Relaxed surfaces of Rh6ZnAl5 (Immm)

Miller indices refer to the conventional cell with roughly a = 4.2 Å, b = 6.0 Å, c = 12.6 Å. A slab's termination, or an adsorbate's site, needn't be the most stable one. Unless it was free, the lattice is the bulk crystal's, which may come from another functional.

A (001) slab (10 Al, 12 Rh and 2 Zn atoms), relaxed in RPBE with the first 8 atoms held:
24
Lattice="4.2716 0 0 0 6.046 0 0 0 25.0351" pbc="T T F"
Al 2.136 0 11.442
Rh 0 1.5 11.419
Rh 0 4.547 11.419
Al 2.136 3.023 11.458
Al 0 0 13.578
Rh 2.136 1.486 13.578
Zn 0 3.023 13.578
Rh 2.136 4.56 13.578
Zn 2.136 0 7.025
Al 2.136 3.023 7.177
Rh 0 1.536 7.274
Rh 0 4.51 7.274
Al 0 0 9.279
Al 0 3.023 9.3
Rh 2.136 1.514 9.352
Rh 2.136 4.532 9.352
Al 2.136 0 15.738
Rh 0 1.5 15.704
Al 2.136 3.023 15.721
Rh 0 4.546 15.704
Rh 2.136 1.514 17.773
Rh 2.136 4.532 17.773
Al 0 0 17.885
Al 0 3.023 17.893

A (001) slab with H added as an adsorbate (20 Al, 1 H, 24 Rh and 4 Zn atoms), relaxed in RPBE with the first 32 atoms held:
49
Lattice="4.2716 6.046 0 -4.2716 6.046 0 0 0 25.0351" pbc="T T F"
Zn -2.136 6.046 5.775
Zn 2.136 6.046 5.775
Al -2.136 3.023 5.927
Al 2.136 3.023 5.927
Rh 0 1.536 6.024
Rh 0 4.51 6.024
Rh 0 7.582 6.024
Rh 0 10.556 6.024
Al 0 0 8.029
Al 0 6.046 8.029
Al 0 3.023 8.05
Rh -2.136 4.532 8.102
Rh 2.136 4.532 8.102
Rh -2.136 7.56 8.102
Rh 2.136 7.56 8.102
Al 0 9.069 8.05
Rh 0 1.5 10.169
Al -2.136 3.023 10.208
Al 2.136 3.023 10.208
Rh 0 4.547 10.169
Al -2.136 6.046 10.192
Al 2.136 6.046 10.192
Rh 0 7.546 10.169
Rh 0 10.593 10.169
Al 0 0 12.328
Zn 0 3.023 12.328
Rh -2.136 4.56 12.328
Rh 2.136 4.56 12.328
Al 0 6.046 12.328
Rh -2.136 7.532 12.328
Rh 2.136 7.532 12.328
Zn 0 9.069 12.328
Rh 0.008 1.497 14.46
Al -2.136 3.03 14.471
Rh -0.007 4.541 14.454
Al -2.13 6.046 14.487
Al 2.132 6.046 14.484
Rh -0.007 7.551 14.454
Al -2.136 9.062 14.471
Rh 0.008 10.595 14.46
Rh 2.14 4.508 16.517
Rh 2.14 7.584 16.517
Rh -2.113 4.577 16.573
Al 0.04 6.046 16.611
Al 4.228 6.046 16.62
Rh -2.113 7.515 16.573
Al 0.007 3.015 16.657
Al 0.007 9.077 16.657
H -2.581 6.046 17.598

A (001) slab with H added as an adsorbate (20 Al, 1 H, 24 Rh and 4 Zn atoms), relaxed in RPBE with the first 32 atoms held:
49
Lattice="4.2716 6.046 0 -4.2716 6.046 0 0 0 25.0351" pbc="T T F"
Zn -2.136 6.046 5.775
Zn 2.136 6.046 5.775
Al -2.136 3.023 5.927
Al 2.136 3.023 5.927
Rh 0 1.536 6.024
Rh 0 4.51 6.024
Rh 0 7.582 6.024
Rh 0 10.556 6.024
Al 0 0 8.029
Al 0 6.046 8.029
Al 0 3.023 8.05
Rh -2.136 4.532 8.102
Rh 2.136 4.532 8.102
Rh -2.136 7.56 8.102
Rh 2.136 7.56 8.102
Al 0 9.069 8.05
Rh 0 1.5 10.169
Al -2.136 3.023 10.208
Al 2.136 3.023 10.208
Rh 0 4.547 10.169
Al -2.136 6.046 10.192
Al 2.136 6.046 10.192
Rh 0 7.546 10.169
Rh 0 10.593 10.169
Al 0 0 12.328
Zn 0 3.023 12.328
Rh -2.136 4.56 12.328
Rh 2.136 4.56 12.328
Al 0 6.046 12.328
Rh -2.136 7.532 12.328
Rh 2.136 7.532 12.328
Zn 0 9.069 12.328
Rh 0.006 1.501 14.452
Al 2.14 3.035 14.47
Rh 0.007 4.54 14.461
Al -2.132 6.041 14.494
Al 2.132 6.05 14.485
Rh -0.03 7.544 14.454
Al 2.133 9.068 14.47
Rh 0.01 10.598 14.455
Rh -2.114 4.527 16.532
Rh 2.159 4.554 16.526
Rh 2.148 7.563 16.506
Al -4.241 6.06 16.628
Al 0.005 6.053 16.636
Rh -2.099 7.604 16.57
Al 0.017 9.075 16.639
Al 0.025 3.004 16.652
H -2.97 7.88 17.944

A (001) slab with H added as an adsorbate (20 Al, 1 H, 24 Rh and 4 Zn atoms), relaxed in RPBE with the first 32 atoms held:
49
Lattice="4.2716 6.046 0 -4.2716 6.046 0 0 0 25.0351" pbc="T T F"
Al 0 0 5.901
Al 0 3.023 5.892
Al 0 6.046 5.901
Al 0 9.069 5.892
Rh -2.136 4.532 6.012
Rh 2.136 4.532 6.012
Rh -2.136 7.56 6.012
Rh 2.136 7.56 6.012
Al -2.136 6.046 8.047
Al 2.136 6.046 8.047
Rh 0 1.5 8.081
Al -2.136 3.023 8.064
Al 2.136 3.023 8.064
Rh 0 4.546 8.081
Rh 0 7.546 8.081
Rh 0 10.592 8.081
Al 0 0 10.208
Zn 0 3.023 10.208
Rh -2.136 4.56 10.208
Rh 2.136 4.56 10.208
Al 0 6.046 10.208
Rh -2.136 7.532 10.208
Rh 2.136 7.532 10.208
Zn 0 9.069 10.208
Al -2.136 3.023 12.328
Al 2.136 3.023 12.328
Al -2.136 6.046 12.344
Al 2.136 6.046 12.344
Rh 0 1.5 12.366
Rh 0 4.547 12.366
Rh 0 7.546 12.366
Rh 0 10.593 12.366
Rh -2.14 4.536 14.436
Rh 2.143 4.532 14.432
Rh -2.14 7.556 14.436
Rh 2.143 7.56 14.432
Al 0.002 3.014 14.478
Al 0.002 6.046 14.519
Al 4.268 6.046 14.516
Al 0.002 9.078 14.478
Rh -0.001 4.474 16.501
Rh -0.001 7.618 16.501
Rh -0.011 1.505 16.566
Al -2.139 3.03 16.635
Al -2.139 9.062 16.635
Rh -0.011 10.587 16.566
Zn -2.097 6.046 16.788
Zn 2.102 6.046 16.776
H -4.011 6.046 17.556

A (001) slab with OH added as an adsorbate (20 Al, 1 H, 1 O, 24 Rh and 4 Zn atoms), relaxed in RPBE with the first 32 atoms held:
50
Lattice="4.2716 6.046 0 -4.2716 6.046 0 0 0 25.0351" pbc="T T F"
Zn -2.136 6.046 5.775
Zn 2.136 6.046 5.775
Al -2.136 3.023 5.927
Al 2.136 3.023 5.927
Rh 0 1.536 6.024
Rh 0 4.51 6.024
Rh 0 7.582 6.024
Rh 0 10.556 6.024
Al 0 0 8.029
Al 0 6.046 8.029
Al 0 3.023 8.05
Rh -2.136 4.532 8.102
Rh 2.136 4.532 8.102
Rh -2.136 7.56 8.102
Rh 2.136 7.56 8.102
Al 0 9.069 8.05
Rh 0 1.5 10.169
Al -2.136 3.023 10.208
Al 2.136 3.023 10.208
Rh 0 4.547 10.169
Al -2.136 6.046 10.192
Al 2.136 6.046 10.192
Rh 0 7.546 10.169
Rh 0 10.593 10.169
Al 0 0 12.328
Zn 0 3.023 12.328
Rh -2.136 4.56 12.328
Rh 2.136 4.56 12.328
Al 0 6.046 12.328
Rh -2.136 7.532 12.328
Rh 2.136 7.532 12.328
Zn 0 9.069 12.328
Rh -0.009 7.546 14.446
Rh 0.005 1.508 14.512
Al -2.134 3.02 14.455
Rh 0.006 4.538 14.455
Al -2.134 6.049 14.476
Al 2.139 6.053 14.473
Al -2.131 9.071 14.458
Rh 0.007 10.607 14.454
Rh -2.123 4.531 16.509
Rh 2.15 4.537 16.509
Rh -1.997 7.562 16.506
Rh 2.04 7.563 16.496
Al 0.015 6.014 16.627
Al 0.014 9.105 16.634
Al 0.004 0.005 16.663
Al 0.005 3.02 16.672
O 0.288 1.51 17.973
H 0.451 1.504 18.936

A (001) slab with OH added as an adsorbate (20 Al, 1 H, 1 O, 24 Rh and 4 Zn atoms), relaxed in RPBE with the first 32 atoms held:
50
Lattice="4.2716 6.046 0 -4.2716 6.046 0 0 0 25.0351" pbc="T T F"
Zn -2.136 6.046 5.775
Zn 2.136 6.046 5.775
Al -2.136 3.023 5.927
Al 2.136 3.023 5.927
Rh 0 1.536 6.024
Rh 0 4.51 6.024
Rh 0 7.582 6.024
Rh 0 10.556 6.024
Al 0 0 8.029
Al 0 6.046 8.029
Al 0 3.023 8.05
Rh -2.136 4.532 8.102
Rh 2.136 4.532 8.102
Rh -2.136 7.56 8.102
Rh 2.136 7.56 8.102
Al 0 9.069 8.05
Rh 0 1.5 10.169
Al -2.136 3.023 10.208
Al 2.136 3.023 10.208
Rh 0 4.547 10.169
Al -2.136 6.046 10.192
Al 2.136 6.046 10.192
Rh 0 7.546 10.169
Rh 0 10.593 10.169
Al 0 0 12.328
Zn 0 3.023 12.328
Rh -2.136 4.56 12.328
Rh 2.136 4.56 12.328
Al 0 6.046 12.328
Rh -2.136 7.532 12.328
Rh 2.136 7.532 12.328
Zn 0 9.069 12.328
Rh 0.017 7.541 14.447
Rh -0.017 10.596 14.43
Rh -0.016 1.518 14.499
Al 2.129 3.021 14.462
Rh -0.008 4.53 14.481
Al -2.139 6.057 14.463
Al 2.126 6.058 14.492
Al 2.134 9.069 14.465
Rh 2.132 4.548 16.519
Rh -2.189 4.564 16.481
Rh -2.122 7.551 16.501
Al -0.015 6.047 16.62
Rh 2.028 7.611 16.552
Al -0.045 9.086 16.596
Al -0.006 12.077 16.581
Al 0.057 3.032 16.768
O -0.766 2.339 18.258
H -1.233 2.911 18.89

A (001) slab with OH added as an adsorbate (20 Al, 1 H, 1 O, 24 Rh and 4 Zn atoms), relaxed in RPBE with the first 32 atoms held:
50
Lattice="4.2716 6.046 0 -4.2716 6.046 0 0 0 25.0351" pbc="T T F"
Zn -2.136 6.046 5.775
Zn 2.136 6.046 5.775
Al -2.136 3.023 5.927
Al 2.136 3.023 5.927
Rh 0 1.536 6.024
Rh 0 4.51 6.024
Rh 0 7.582 6.024
Rh 0 10.556 6.024
Al 0 0 8.029
Al 0 6.046 8.029
Al 0 3.023 8.05
Rh -2.136 4.532 8.102
Rh 2.136 4.532 8.102
Rh -2.136 7.56 8.102
Rh 2.136 7.56 8.102
Al 0 9.069 8.05
Rh 0 1.5 10.169
Al -2.136 3.023 10.208
Al 2.136 3.023 10.208
Rh 0 4.547 10.169
Al -2.136 6.046 10.192
Al 2.136 6.046 10.192
Rh 0 7.546 10.169
Rh 0 10.593 10.169
Al 0 0 12.328
Zn 0 3.023 12.328
Rh -2.136 4.56 12.328
Rh 2.136 4.56 12.328
Al 0 6.046 12.328
Rh -2.136 7.532 12.328
Rh 2.136 7.532 12.328
Zn 0 9.069 12.328
Rh -0.003 7.535 14.434
Rh -0.003 10.603 14.434
Rh -0.017 1.522 14.494
Al 2.133 3.023 14.458
Rh -0.017 4.524 14.494
Al -2.146 6.04 14.484
Al 2.126 6.052 14.484
Al 2.129 9.069 14.462
Rh -2.251 4.511 16.528
Rh 2.142 4.556 16.513
Rh -2.13 7.536 16.513
Rh 2.02 7.581 16.528
Al -0.016 6.046 16.599
Al 4.256 6.046 16.599
Al -0.081 9.069 16.581
Al 0.126 3.023 16.73
O -1.027 3.023 18.129
H -0.884 3.023 19.087
